Relaxed surfaces of GaAlN2 (R3m)

Miller indices refer to the conventional cell with roughly a = 3.1 Å, c = 15.3 Å. A slab's termination, or an adsorbate's site, needn't be the most stable one. Unless it was free, the lattice is the bulk crystal's, which may come from another functional.

A (01-18) slab (7 Al, 7 Ga and 14 N atoms), relaxed in r2SCAN with the first 12 atoms held:
28
Lattice="3.1355 0 0 0 8.8684 0 0 0 23.4122" pbc="T T F"
N 0 1.083 10.105
Ga 1.568 2.216 10.141
Al 1.568 6.646 10.135
N 0 5.564 10.171
N 1.568 3.346 11.739
Al 0 4.429 11.702
N 1.568 7.734 11.673
Ga 0 8.867 11.708
N 0 5.517 13.241
N 0 1.129 13.307
Al 1.568 2.212 13.27
Ga 1.568 6.65 13.276
N 0 5.57 6.916
N 0 1.145 7.08
Al 1.568 1.988 7.221
Ga 1.568 6.489 7.17
N 1.568 3.332 8.505
Ga 0 4.45 8.51
Al 0 8.852 8.533
N 1.568 7.791 8.601
N 1.568 3.307 14.847
Ga 0 4.439 14.908
N 1.568 7.818 14.863
Al 0 8.862 14.87
Ga 1.568 1.975 16.231
Al 1.568 6.506 16.192
N 0 1.046 16.421
N 0 5.675 16.387

A (11-20) slab (7 Al, 7 Ga and 14 N atoms), relaxed in r2SCAN:
28
Lattice="5.4309 0 0 1.8103 5.1201 0 0 0 23.3465" pbc="T T F"
N 3.59 4.413 6.909
N 5.373 1.911 7.036
Ga 0.152 0.097 7.143
Al 3.757 2.654 7.194
N 2.684 1.936 8.542
Al 6.321 2.541 8.51
N 6.306 4.415 8.513
Ga 4.512 5.109 8.469
N 5.416 1.947 10.113
Al 3.606 2.539 10.123
N 3.605 4.426 10.09
Ga 7.222 5.11 10.11
N 2.694 1.941 11.673
Al 6.316 2.538 11.673
N 6.314 4.424 11.673
Ga 4.499 5.102 11.673
N 5.416 1.947 13.233
Al 3.606 2.539 13.223
Ga 7.222 5.11 13.236
N 3.605 4.426 13.256
N 2.684 1.936 14.804
Al 6.321 2.541 14.837
N 6.306 4.415 14.833
Ga 4.512 5.109 14.878
Ga 0.152 0.097 16.204
Al 3.757 2.654 16.153
N 5.373 1.911 16.31
N 3.59 4.413 16.438

A (01-15) slab (7 Al, 7 Ga and 14 N atoms), relaxed in r2SCAN with the first 10 atoms held:
28
Lattice="3.1355 0 0 1.5678 6.8335 0 0 0 27.3951" pbc="T T F"
N 1.568 1.106 11.323
Ga 1.568 4.674 12.061
N 3.136 3.563 12.287
Al 1.568 0.353 13.074
N 1.568 6.141 13.358
Ga 3.136 2.876 14.096
N 1.568 1.765 14.321
Al 1.568 5.388 15.108
N 3.136 4.343 15.392
Ga 1.568 1.078 16.13
Al 3.136 5.562 7.232
N 1.569 4.719 7.29
Ga 3.136 1.468 8.006
N 1.567 0.371 8.117
Al 1.568 3.929 8.983
N 3.136 2.896 9.287
Ga 3.135 6.476 10.058
N 1.568 5.365 10.225
Al 3.136 2.154 11.078
N 1.568 6.795 16.314
Al 3.135 3.571 17.144
N 1.568 2.555 17.382
Ga 1.567 6.136 18.196
N 3.135 5.014 18.381
Al 1.567 1.765 19.24
N 3.135 0.828 19.272
Ga 3.135 4.057 20.051
N 1.567 3.229 20.429
